Relaxed surfaces of TbThNi2 (Amm2)

Miller indices refer to the conventional cell with roughly a = 4.3 Å, b = 3.7 Å, c = 10.5 Å. A slab's termination, or an adsorbate's site, needn't be the most stable one. Unless it was free, the lattice is the bulk crystal's, which may come from another functional.

A (001) slab (4 Ni, 2 Tb and 2 Th atoms), relaxed in RPBE with the first 4 atoms held:
8
Lattice="3.7209 0 0 0 4.3671 0 0 0 23.8239" pbc="T T F"
Th 0 2.184 6.641
Ni 1.86 0 7.179
Ni 1.86 2.184 8.787
Tb 0 0 9.445
Th 1.86 2.184 11.901
Ni 0 0 12.464
Ni 0 2.184 14.004
Tb 1.86 0 14.764

A (001) slab with CO added as an adsorbate (1 C, 8 Ni, 1 O, 4 Tb and 4 Th atoms), relaxed in RPBE with the first 8 atoms held:
18
Lattice="3.7209 4.3671 0 -3.7209 4.3671 0 0 0 23.8239" pbc="T T F"
Th 0 2.184 6.641
Th 0 6.551 6.641
Ni -1.86 4.367 7.179
Ni 1.86 4.367 7.179
Ni -1.86 2.184 8.787
Ni 1.86 2.184 8.787
Tb 0 0 9.445
Tb 0 4.367 9.445
Th -1.857 6.532 11.899
Th 1.858 6.532 11.899
Ni 0.001 0.008 12.52
Ni 0.001 4.338 12.502
Ni 0.001 6.504 13.933
Ni 0.001 2.305 14.06
Tb -1.926 4.307 14.883
Tb 1.927 4.307 14.883
C 0.001 1.716 15.717
O 0.001 0.64 16.444
